Relaxed structures: F-43m ZnS(110) on Pm-3m K3OI(110)

2 cells of ZnS(110) on 1 of K3OI(110), with [001] along [001]; the film is strained by −2.1% and −2.1% in the plane and +1.7% along its normal. The learned potential PET-MAD placed the film on the substrate, for up to three pairs of terminations. DFT then relaxed up to 6 Å on each side of the interface, with the rest of the substrate held and the rest of the film rigid, and the same atoms of each slab alone.

The interface (5 I, 15 K, 5 O, 20 S and 20 Zn atoms), relaxed in r2SCAN+rVV10:
65
Lattice="5.2581 0 0 0 7.4361 0 0 0 51.2" pbc="T T F"
K 2.627 5.526 6.806
K 0.001 3.362 8.368
O 2.624 3.775 8.432
I 0.002 7.195 8.387
K 2.625 1.714 10.058
K 2.626 5.486 10.357
K 0 0 12.081
O 2.629 0 12.081
I 0 3.718 12.081
K 2.629 1.859 13.94
K 2.629 5.577 13.94
I 0 0 15.799
K 0 3.718 15.799
O 2.629 3.718 15.799
K 2.629 1.859 17.658
K 2.629 5.577 17.658
K 0.061 0.006 19.463
I 0.062 3.676 19.598
O 2.694 7.423 19.558
K 2.737 5.576 21.359
K 2.753 1.696 21.569
I 0.068 7.263 22.857
K 0.435 3.4 24.035
O 2.98 3.718 24.426
K 2.436 6.225 25.101
Zn 3.538 3.373 26.179
S 5.182 1.636 26.465
S 5.138 5.264 26.554
Zn 4.316 7.211 27.266
Zn 1.129 1.698 28.435
S 2.577 3.445 28.383
Zn 1.136 5.206 28.476
S 2.445 7.174 28.539
S 5.14 1.593 30.41
Zn 3.766 3.441 30.382
S 5.132 5.3 30.426
Zn 3.781 7.168 30.449
Zn 1.149 1.587 32.349
S 2.501 3.446 32.348
Zn 1.149 5.305 32.349
S 2.501 7.164 32.348
S 5.13 1.587 34.279
Zn 3.778 3.446 34.28
S 5.13 5.305 34.279
Zn 3.778 7.164 34.28
Zn 1.149 1.587 36.211
S 2.501 3.446 36.211
Zn 1.149 5.305 36.211
S 2.501 7.164 36.211
S 5.13 1.587 38.142
Zn 3.778 3.446 38.143
S 5.13 5.305 38.142
Zn 3.778 7.164 38.143
Zn 1.161 1.594 40.042
Zn 1.161 5.312 40.042
S 2.52 3.453 40.096
S 2.52 7.171 40.096
S 5.123 1.598 41.967
S 5.123 5.316 41.967
Zn 3.762 3.457 42.093
Zn 3.762 7.175 42.093
Zn 1.525 1.599 43.495
Zn 1.525 5.317 43.495
S 2.605 3.458 44.081
S 2.605 7.176 44.081

The slab of Pm-3m K3OI(110) alone (5 I, 15 K and 5 O atoms), relaxed in r2SCAN+rVV10:
25
Lattice="5.2581 0 0 0 7.4361 0 0 0 32" pbc="T T F"
K 2.627 5.526 7.011
K 0.001 3.362 8.574
O 2.624 3.775 8.638
I 0.002 7.195 8.592
K 2.625 1.714 10.264
K 2.626 5.486 10.562
K 0 0 12.287
O 2.629 0 12.287
I 0 3.718 12.287
K 2.629 1.859 14.146
K 2.629 5.577 14.146
I 0 0 16.005
K 0 3.718 16.005
O 2.629 3.718 16.005
K 2.629 1.859 17.864
K 2.629 5.577 17.864
O 2.629 0.005 19.723
I 0.001 3.667 19.715
K 0.001 7.431 19.713
K 2.629 5.478 21.433
K 2.63 1.727 21.733
K 0.002 3.388 23.415
O 2.631 3.792 23.371
I 0.001 7.221 23.427
K 2.631 5.552 24.961

The strained slab of F-43m ZnS(110) alone (20 S and 20 Zn atoms), relaxed in r2SCAN+rVV10:
40
Lattice="5.2581 0 0 0 7.4361 0 0 0 30.72" pbc="T T F"
S 0.065 1.588 6.523
S 0.065 5.305 6.524
Zn 4.243 3.448 7.11
Zn 4.243 7.165 7.11
Zn 1.222 1.586 8.513
Zn 1.222 5.304 8.514
S 2.584 3.445 8.64
S 2.584 7.163 8.64
S 5.239 1.582 10.512
S 5.239 5.299 10.514
Zn 3.88 3.441 10.563
Zn 3.881 7.159 10.563
Zn 1.236 1.575 12.465
S 2.588 3.434 12.464
Zn 1.236 5.293 12.465
S 2.588 7.152 12.464
S 5.217 1.575 14.396
Zn 3.865 3.434 14.396
S 5.217 5.293 14.396
Zn 3.865 7.152 14.396
Zn 1.236 1.575 16.328
S 2.588 3.434 16.327
Zn 1.236 5.293 16.328
S 2.588 7.152 16.327
S 5.217 1.575 18.259
Zn 3.865 3.434 18.259
S 5.217 5.293 18.259
Zn 3.865 7.152 18.259
Zn 1.249 1.582 20.159
S 2.608 3.441 20.212
Zn 1.249 5.3 20.159
S 2.608 7.159 20.212
S 5.21 1.586 22.084
S 5.21 5.304 22.084
Zn 3.849 3.445 22.209
Zn 3.849 7.163 22.209
Zn 1.613 1.587 23.612
Zn 1.613 5.305 23.612
S 2.692 3.446 24.197
S 2.692 7.164 24.197
